Relaxed structures from a DFT study of the aqueous oxidation of the Ge-Si bond of Ge(SiH3)2F-SiH3 (a cluster model of SiGe) by HO2⁻; 3 further explicit waters, multistep oxidation

They can include metastable forms and fragments. Learned potentials proposed many of the starting structures.

The reactants' complex (1 F, 1 Ge, 16 H, 5 O and 3 Si atoms, charge -1, singlet), relaxed in B3LYP-D4 in a continuum of water:
26
pbc="F F F"
F -0.388 -0.035 -3.642
Ge -0.323 0.546 -1.85
Si 1.975 -0.018 -1.457
Si -0.813 2.872 -2.119
Si -2.03 -0.846 -0.911
O 0.621 -0.625 1.902
O 1.742 -0.118 2.69
O -1.382 -0.915 3.6
O 1.269 -3.088 1.235
O -0.253 1.379 0.582
H 2.521 0.65 -0.25
H 2.763 0.414 -2.641
H 2.126 -1.49 -1.309
H -1.985 3.248 -1.287
H -1.12 3.174 -3.542
H 0.354 3.691 -1.702
H -1.458 -1.747 0.119
H -2.654 -1.673 -1.978
H -3.079 -0.002 -0.284
H 2.369 0.176 2.008
H -1.34 -1.829 3.917
H -0.599 -0.824 2.975
H 1.672 -3.033 0.357
H 1.03 -2.137 1.466
H 0.083 0.589 1.146
H -1.1 1.64 0.973

The products' complex (1 F, 1 Ge, 16 H, 5 O and 3 Si atoms, charge -1, singlet), relaxed in B3LYP-D4 in a continuum of water:
26
pbc="F F F"
F -1.959 1.685 -0.088
Ge -0.751 -0.089 -0.279
Si -2.005 -0.748 1.647
Si -1.58 0.01 -2.521
Si 1.755 -1.756 -1.339
O 0.425 -1.619 -0.394
O 1.288 -2.123 2.233
O -0.368 3.707 -0.101
O 0.696 1.008 0.032
O 2.014 0.584 2.354
H -3.448 -0.512 1.391
H -1.823 -2.182 1.989
H -1.581 0.081 2.805
H -1.138 -1.147 -3.344
H -3.065 0.02 -2.493
H -1.105 1.261 -3.167
H 1.919 -3.172 -1.763
H 1.638 -0.912 -2.56
H 2.992 -1.349 -0.62
H -0.304 4.057 -1.002
H 0.454 1.955 -0.019
H 1.608 -1.206 2.386
H 0.928 -2.073 1.321
H 1.556 0.771 1.491
H -1.102 3.034 -0.133
H 2.956 0.715 2.17

An intermediate (1 F, 1 Ge, 16 H, 5 O and 3 Si atoms, charge -1, singlet), relaxed in B3LYP-D4 in a continuum of water:
26
pbc="F F F"
F -0.784 -0.493 0.449
Ge 0.191 0.013 -1.62
Si 1.417 1.516 -0.225
Si 0.732 -2.307 -1.46
Si -2.084 0.563 -2.098
O 2.304 0.183 -3.422
O 0.875 0.464 -3.386
O -2.064 1.265 1.973
O 0.571 -1.279 2.508
O -0.239 0.787 4.124
H 0.489 2.455 0.455
H 2.179 0.772 0.809
H 2.383 2.323 -1.022
H -0.506 -3.103 -1.252
H 1.394 -2.803 -2.697
H 1.646 -2.555 -0.315
H -2.258 1.022 -3.503
H -2.544 1.65 -1.196
H -2.948 -0.627 -1.889
H 0.222 -2.143 2.774
H -1.518 1.2 2.784
H 2.695 1.073 -3.375
H 0.055 -1.028 1.69
H -0.662 0.429 4.918
H 0.078 -0.007 3.623
H -1.623 0.631 1.354

An intermediate (1 F, 1 Ge, 16 H, 5 O and 3 Si atoms, charge -1, singlet), relaxed in B3LYP-D4 in a continuum of water:
26
pbc="F F F"
F -1.578 3.962 -0.464
Ge -0.602 2.666 0.521
Si 1.539 3.835 0.523
Si -1.362 3.329 2.743
Si -0.998 0.13 -0.494
O -1.171 -1.467 -1.265
O -1.755 -2.427 -0.344
O 2.071 -4.012 -1.262
O 0.487 -2.675 -3.026
O 0.422 -3.469 0.84
H 1.47 5.277 0.908
H 2.49 3.184 1.474
H 2.202 3.799 -0.815
H -1.286 4.795 3.022
H -0.552 2.651 3.8
H -2.782 2.936 2.992
H -0.117 -0.264 0.632
H -2.422 0.374 -0.169
H -0.421 0.678 -1.746
H -0.949 -2.822 0.098
H 1.52 -3.591 -1.972
H 2.086 -4.957 -1.477
H -0.149 -2.236 -2.404
H -0.061 -3.236 -3.595
H 1.068 -3.685 0.118
H 0.851 -2.772 1.361

An intermediate (1 F, 1 Ge, 16 H, 5 O and 3 Si atoms, charge -1, singlet), relaxed in B3LYP-D4 in a continuum of water:
26
pbc="F F F"
F 0.951 0.686 -1.35
Ge 1.094 -0.935 -0.27
Si 3.477 -1.251 -0.768
Si 0.392 -2.4 -2.116
Si 0.464 2.451 2.466
O -1.043 2.263 1.719
O -1.911 1.553 2.647
O -1.449 1.812 -1.042
O -3.068 -0.378 -0.883
O -1.85 -0.827 1.543
H 4.354 -0.308 -0.006
H 3.925 -2.621 -0.363
H 3.881 -1.09 -2.2
H 1.067 -2.205 -3.438
H -1.071 -2.261 -2.408
H 0.584 -3.844 -1.767
H 1.033 1.13 2.807
H 0.311 3.28 3.683
H 1.253 3.145 1.425
H -1.92 0.624 2.239
H -1.407 2.027 -0.088
H -0.561 1.423 -1.224
H -2.503 0.425 -1.03
H -2.739 -1.032 -1.52
H -2.347 -0.744 0.69
H -0.916 -0.924 1.249
